Relaxed structures: Im-3m Mo(110) on P-3m1 Sb2Te(0001)

7 cells of Mo(110) on 3 of Sb2Te(0001), with [1-10] along [11-20]; the film is strained by +1.7% and −3.1% in the plane and +0.7% along its normal. The learned potential PET-MAD placed the film on the substrate, for up to three pairs of terminations. DFT then relaxed up to 6 Å on each side of the interface, with the rest of the substrate held and the rest of the film rigid, and the same atoms of each slab alone.

The interface (Mo42Sb18Te9), relaxed in r2SCAN+rVV10:
69
Lattice="4.3157 0 0 -2.1579 11.2126 0 0 0 43.2" pbc="T T F"
Te 0 2.493 7.367
Te 2.158 6.23 7.367
Te 0 9.968 7.367
Sb 2.163 1.25 9.046
Sb 0.005 4.988 9.046
Sb 2.163 8.726 9.046
Te 0.001 0.002 11.009
Te 2.158 3.739 11.009
Te 0.001 7.477 11.009
Sb 0 2.492 12.928
Sb 2.158 6.229 12.928
Sb 0 9.967 12.928
Te 2.158 1.246 14.619
Te 0 4.983 14.619
Te 2.158 8.721 14.619
Sb 0 0 17.17
Sb 2.158 3.737 17.17
Sb 0 7.475 17.17
Sb -0.004 2.479 18.709
Sb 2.158 6.306 18.745
Sb 0.004 9.907 18.739
Sb 2.138 1.233 20.731
Sb -0.008 4.934 20.782
Sb 2.142 8.735 20.958
Sb 2.153 3.663 22.247
Sb -0.017 7.298 22.531
Sb -0.033 0.367 22.625
Mo 2.087 0.578 24.834
Mo 2.09 6.981 24.826
Mo -0.072 2.178 24.865
Mo 2.085 3.768 24.891
Mo -0.072 5.393 24.865
Mo -0.073 8.595 24.933
Mo 2.086 10.151 24.924
Mo -0.07 6.985 27.048
Mo -0.072 0.586 27.057
Mo 2.087 2.18 27.07
Mo -0.073 3.797 27.081
Mo 2.084 5.407 27.064
Mo 2.084 8.579 27.097
Mo -0.072 10.22 27.098
Mo 2.084 0.592 29.3
Mo -0.071 2.191 29.308
Mo 2.085 3.788 29.311
Mo -0.075 5.388 29.307
Mo 2.087 6.989 29.301
Mo -0.072 8.596 29.315
Mo 2.085 10.197 29.318
Mo -0.073 0.591 31.555
Mo 2.085 2.193 31.555
Mo -0.073 3.794 31.555
Mo 2.085 5.396 31.555
Mo -0.073 6.998 31.555
Mo 2.085 8.6 31.555
Mo -0.073 10.202 31.555
Mo 2.086 0.588 33.791
Mo -0.072 2.189 33.791
Mo 2.086 3.791 33.791
Mo -0.072 5.393 33.791
Mo 2.086 6.995 33.791
Mo -0.072 8.597 33.791
Mo 2.086 10.198 33.791
Mo -0.074 0.59 35.949
Mo 2.084 2.192 35.949
Mo -0.074 3.794 35.949
Mo 2.084 5.395 35.949
Mo -0.074 6.997 35.949
Mo 2.084 8.599 35.949
Mo -0.074 10.201 35.949

The strained slab of Im-3m Mo(110) alone (Mo42), relaxed in r2SCAN+rVV10:
42
Lattice="4.3157 0 0 -2.1579 11.2126 0 0 0 25.6" pbc="T T F"
Mo 2.077 0.613 7.256
Mo -0.078 2.214 7.258
Mo 2.074 3.815 7.258
Mo -0.078 5.418 7.259
Mo 2.073 7.02 7.26
Mo -0.078 8.626 7.258
Mo 2.074 10.226 7.258
Mo -0.082 0.583 9.419
Mo 2.076 2.185 9.419
Mo -0.083 3.787 9.42
Mo 2.076 5.388 9.421
Mo -0.083 6.989 9.421
Mo 2.076 8.589 9.421
Mo -0.083 10.192 9.419
Mo 2.076 0.586 11.658
Mo -0.082 2.187 11.659
Mo 2.076 3.789 11.658
Mo -0.082 5.391 11.659
Mo 2.076 6.994 11.659
Mo -0.082 8.595 11.659
Mo 2.076 10.197 11.658
Mo -0.082 0.593 13.915
Mo 2.076 2.195 13.915
Mo -0.082 3.797 13.915
Mo 2.076 5.399 13.915
Mo -0.082 7 13.915
Mo 2.076 8.602 13.915
Mo -0.082 10.204 13.915
Mo 2.076 0.59 16.15
Mo -0.082 2.192 16.15
Mo 2.076 3.794 16.15
Mo -0.082 5.395 16.15
Mo 2.076 6.997 16.15
Mo -0.082 8.599 16.15
Mo 2.076 10.201 16.15
Mo -0.084 0.593 18.309
Mo 2.074 2.194 18.309
Mo -0.084 3.796 18.309
Mo 2.074 5.398 18.309
Mo -0.083 7 18.309
Mo 2.074 8.601 18.309
Mo -0.084 10.203 18.309

The interface (Mo42Sb18Te9), relaxed in r2SCAN+rVV10:
69
Lattice="4.3157 0 0 -2.1579 11.2126 0 0 0 43.2" pbc="T T F"
Sb 0.004 0.003 7.245
Sb 2.162 3.74 7.245
Sb 0.004 7.478 7.245
Sb 0.005 2.499 8.761
Sb 2.163 6.237 8.761
Sb 0.005 9.975 8.761
Sb 2.154 1.243 11.063
Sb -0.004 4.981 11.063
Sb 2.154 8.718 11.063
Sb 0 0 12.576
Sb 2.158 3.737 12.576
Sb 0 7.475 12.576
Te 0 2.492 15.127
Te 2.158 6.229 15.127
Te 0 9.967 15.127
Sb 2.158 1.246 16.818
Sb 0 4.983 16.818
Sb 2.158 8.721 16.818
Te 2.316 3.696 18.658
Te -0.045 7.521 18.752
Te 4.255 0.003 18.875
Sb 1.641 5.908 20.484
Sb 0.428 3.264 20.837
Sb 0.26 10.038 20.814
Te 2.098 8.469 22.581
Te 2.865 1.189 22.824
Te 3.153 4.752 22.956
Mo 0.915 1.395 24.947
Mo 0.957 4.641 24.982
Mo 3.105 3.002 25.053
Mo -1.191 6.292 25.147
Mo 0.929 7.871 25.061
Mo -1.221 9.426 25.058
Mo 0.925 10.997 25.129
Mo 3.09 1.396 27.247
Mo 0.942 3.024 27.19
Mo 3.107 4.634 27.247
Mo 0.946 6.199 27.26
Mo -1.216 7.857 27.282
Mo 0.942 9.4 27.283
Mo -1.22 11.054 27.255
Mo 0.939 1.425 29.483
Mo 3.1 3.022 29.468
Mo 0.947 4.617 29.481
Mo 3.106 6.218 29.492
Mo 0.946 7.826 29.498
Mo -1.218 9.427 29.501
Mo 0.94 11.036 29.488
Mo 3.103 1.416 31.738
Mo 0.945 3.018 31.738
Mo 3.103 4.62 31.738
Mo 0.945 6.222 31.738
Mo -1.213 7.823 31.738
Mo 0.945 9.425 31.738
Mo -1.213 11.027 31.738
Mo 0.946 1.413 33.973
Mo 3.103 3.015 33.973
Mo 0.946 4.616 33.973
Mo 3.103 6.218 33.973
Mo 0.946 7.82 33.973
Mo -1.212 9.422 33.973
Mo 0.946 11.024 33.973
Mo 3.102 1.415 36.132
Mo 0.944 3.017 36.132
Mo 3.102 4.619 36.132
Mo 0.944 6.221 36.132
Mo -1.214 7.822 36.132
Mo 0.944 9.424 36.132
Mo -1.214 11.026 36.132
